Relaxed structures: Pnma Sr3SiO(100) on Pm-3m BaSnO3(110)

1 cell of Sr3SiO(100) on 3 of BaSnO3(110), with [001] along [1-11]; the film is strained by +0.4% and +0.3% in the plane and −0.1% along its normal. The learned potential PET-MAD placed the film on the substrate, for up to three pairs of terminations. DFT then relaxed up to 6 Å on each side of the interface, with the rest of the substrate held and the rest of the film rigid, and the same atoms of each slab alone.

The interface (21 Ba, 77 O, 14 Si, 21 Sn and 42 Sr atoms), relaxed in r2SCAN+rVV10:
175
Lattice="4.1233 5.8312 0 -8.2465 5.8312 0 0 0 60.48" pbc="T T F"
O -6.184 4.471 7.448
O -2.061 4.47 7.448
O 2.063 4.471 7.448
Ba -4.122 5.684 8.456
Ba 0.001 5.684 8.456
Ba -4.122 11.515 8.456
O 0.001 2.621 8.6
O -4.122 8.452 8.6
O 0.001 8.452 8.6
Sn -2.06 2.974 8.697
Sn 2.063 2.974 8.697
Sn -2.06 8.805 8.697
O -6.185 7.136 9.896
O -2.061 7.136 9.896
O 2.062 7.136 9.896
O -2.065 4.23 10.268
O 2.058 4.23 10.268
O -2.065 10.061 10.268
O -0.001 0.017 11.527
Sn -6.185 5.826 11.531
O -4.124 5.848 11.527
Sn -2.062 5.826 11.531
O -0.001 5.848 11.527
Sn 2.061 5.826 11.531
Ba -0.002 2.889 11.578
Ba -4.126 8.72 11.578
Ba -0.003 8.72 11.578
O -2.062 1.458 13
O -6.185 4.373 13
O -2.062 4.373 13
O 2.062 4.373 13
O -6.185 7.289 13
O -2.062 7.289 13
Ba 0 0 14.458
O -4.123 2.916 14.458
Sn -2.062 2.916 14.458
O 0 2.916 14.458
Sn 2.062 2.916 14.458
Ba -4.123 5.831 14.458
Ba 0 5.831 14.458
O -4.123 8.747 14.458
Sn -2.062 8.747 14.458
O -2.062 1.458 15.916
O -6.185 4.373 15.916
O -2.062 4.373 15.916
O 2.062 4.373 15.916
O -6.185 7.289 15.916
O -2.062 7.289 15.916
O 0 0 17.374
Ba -4.123 2.916 17.374
Ba 0 2.916 17.374
Sn -6.185 5.831 17.374
O -4.123 5.831 17.374
Sn -2.062 5.831 17.374
O 0 5.831 17.374
Sn 2.062 5.831 17.374
Ba -4.123 8.747 17.374
O -2.062 1.458 18.831
O -6.185 4.373 18.831
O -2.062 4.373 18.831
O 2.062 4.373 18.831
O -6.185 7.289 18.831
O -2.062 7.289 18.831
Ba 0 0 20.289
O -4.123 2.916 20.289
Sn -2.062 2.916 20.289
O 0 2.916 20.289
Sn 2.062 2.916 20.289
Ba -4.123 5.831 20.289
Ba 0 5.831 20.289
O -4.123 8.747 20.289
Sn -2.062 8.747 20.289
O -2.062 1.458 21.747
O -6.185 4.373 21.747
O -2.062 4.373 21.747
O 2.062 4.373 21.747
O -6.185 7.289 21.747
O -2.062 7.289 21.747
Ba -4.086 8.741 23.132
O 0.032 0.076 23.211
Ba -0.041 2.918 23.223
O -4.144 5.793 23.231
Sn -2.078 5.798 23.216
Sn 2.082 5.827 23.184
Sn -6.183 5.857 23.204
O 0.003 5.737 23.268
Ba -0.015 8.727 23.25
O 2.029 7.233 24.634
O -2.127 4.298 24.71
O 2.309 4.363 24.653
O -6.264 4.47 24.738
O -2.06 7.226 24.655
O -6.09 7.355 24.701
Ba -0.053 5.983 25.989
Ba -0.044 0.226 26.072
Ba -4.145 5.836 26.087
Sn 2.111 3.028 26.155
O 0.121 3.039 26.266
Sn -2.296 8.925 26.279
Sn -2.101 2.974 26.357
O -0.286 8.781 26.469
O 2.258 4.562 27.531
O -2.048 4.715 27.625
O -5.622 7.556 27.589
O -2.287 10.356 27.897
Sr 0.054 3.889 28.707
Sr -3.977 3.748 28.946
Sr -4.319 9.261 28.902
Sr -6.283 6.341 29.597
O -4.14 5.697 30.389
O 1.008 2.637 30.463
Sr -2.518 7.06 31.411
Si 0.637 7.384 31.446
Sr 1.738 4.467 31.748
Si -3.506 10.037 31.826
Sr -0.377 1.63 32.17
Sr -4.517 4.379 32.374
O -3.122 6.285 33.732
O 0.95 3.459 33.81
Sr -5.264 7.69 33.835
Sr -0.884 5.188 33.952
Si 1.02 7.787 33.995
Si -7.145 5.136 34.069
Sr 2.363 4.876 35.366
Sr -2.239 8.132 35.365
Sr -0.176 2.302 35.72
Sr -3.822 4.877 35.718
Si -5.179 7.829 37.203
O 3.051 6.358 37.317
Sr 0.76 7.488 37.273
O -1.072 9.271 37.317
Si -1.089 4.882 37.431
Sr -7.027 5.224 37.362
Sr 2.157 4.582 38.915
Sr -2.443 7.836 38.915
Sr -0.384 2.006 39.27
Sr -4.027 4.58 39.27
Sr -0.841 5.224 40.824
Si -3.151 10.714 40.751
O 0.991 3.44 40.868
O -3.134 6.358 40.867
Sr -5.426 7.488 40.911
Si 1.005 7.831 40.982
Sr 2.363 4.876 42.467
Sr -2.239 8.132 42.466
Sr -0.176 2.302 42.821
Sr -3.822 4.877 42.819
Si -5.179 7.829 44.303
O 3.051 6.358 44.418
Sr 0.76 7.488 44.374
O -1.072 9.271 44.418
Si -1.089 4.882 44.532
Sr -7.027 5.224 44.463
Sr 2.157 4.582 46.016
Sr -2.443 7.836 46.016
Sr -0.384 2.006 46.371
Sr -4.027 4.58 46.371
Si -3.126 10.744 47.785
O 0.996 3.424 47.943
O -3.148 6.356 47.944
Sr -0.879 5.174 47.968
Sr -5.423 7.493 47.956
Si 1.032 7.87 48.076
Sr 2.386 4.963 49.428
Sr -2.164 8.181 49.428
Sr -0.044 2.29 50.058
Sr -3.871 4.998 50.061
Si -5.128 7.911 51.241
Si -0.937 5.085 51.361
Sr 0.933 7.736 51.423
O 2.992 6.178 51.483
O -1.22 9.158 51.483
Sr -7.037 5.212 51.664
Sr 1.802 4.478 52.783
Sr -2.428 7.469 52.783

The strained slab of Pnma Sr3SiO(100) alone (14 O, 14 Si and 42 Sr atoms), relaxed in r2SCAN+rVV10:
70
Lattice="4.1233 5.8312 0 -8.2465 5.8312 0 0 0 38.4" pbc="T T F"
Sr 0.871 3.277 7.266
Sr -3.174 6.137 7.266
Sr -2.652 2.585 8.513
O -0.327 1.583 8.588
O -4.372 4.443 8.588
Sr -6.549 5.821 8.648
Si -4.663 8.488 8.727
Si -0.484 5.649 8.793
Sr 2.695 5.484 10.022
Sr -1.7 8.593 10.021
Sr 0.306 2.776 10.625
Sr -3.457 5.438 10.624
Si -6.625 5.713 11.971
O 1.662 4.332 12.118
Sr -0.19 6.067 12.115
O -2.443 7.235 12.117
Sr -4.708 8.423 12.111
Si -2.476 2.833 12.22
Sr 3.035 5.744 13.699
Sr -1.567 9.001 13.698
Sr 0.495 3.17 14.053
Sr -3.151 5.746 14.052
Si -4.507 8.697 15.536
Sr -2.692 2.526 15.606
O -0.401 1.396 15.65
O -4.524 4.309 15.651
Sr -6.355 6.093 15.695
Si -0.417 5.751 15.764
Sr 2.829 5.45 17.249
Sr -1.772 8.705 17.248
Sr 0.288 2.874 17.604
Sr -3.356 5.448 17.603
Si -6.603 5.752 19.084
O 1.662 4.309 19.201
Sr -0.17 6.093 19.157
O -2.463 7.227 19.2
Sr -4.755 8.357 19.245
Si -2.447 2.868 19.316
Sr 3.035 5.744 20.8
Sr -1.567 9.001 20.799
Sr 0.495 3.17 21.154
Sr -3.151 5.746 21.152
Si -4.507 8.697 22.637
Sr -2.692 2.526 22.707
O -0.401 1.396 22.751
O -4.524 4.309 22.751
Sr -6.355 6.093 22.796
Si -0.417 5.751 22.865
Sr 2.829 5.45 24.35
Sr -1.772 8.705 24.349
Sr 0.288 2.874 24.704
Sr -3.356 5.448 24.704
Si -6.578 5.782 26.119
O 1.667 4.293 26.277
Sr -0.207 6.043 26.301
O -2.476 7.225 26.278
Sr -4.751 8.361 26.289
Si -2.42 2.908 26.41
Sr 3.057 5.832 27.762
Sr -1.493 9.049 27.762
Sr 0.628 3.159 28.392
Sr -3.2 5.866 28.395
Si -4.457 8.78 29.574
Si -0.266 5.953 29.694
O -0.46 1.215 29.816
Sr -2.519 2.774 29.756
O -4.672 4.196 29.816
Sr -6.365 6.08 29.998
Sr 2.474 5.347 31.116
Sr -1.757 8.338 31.117
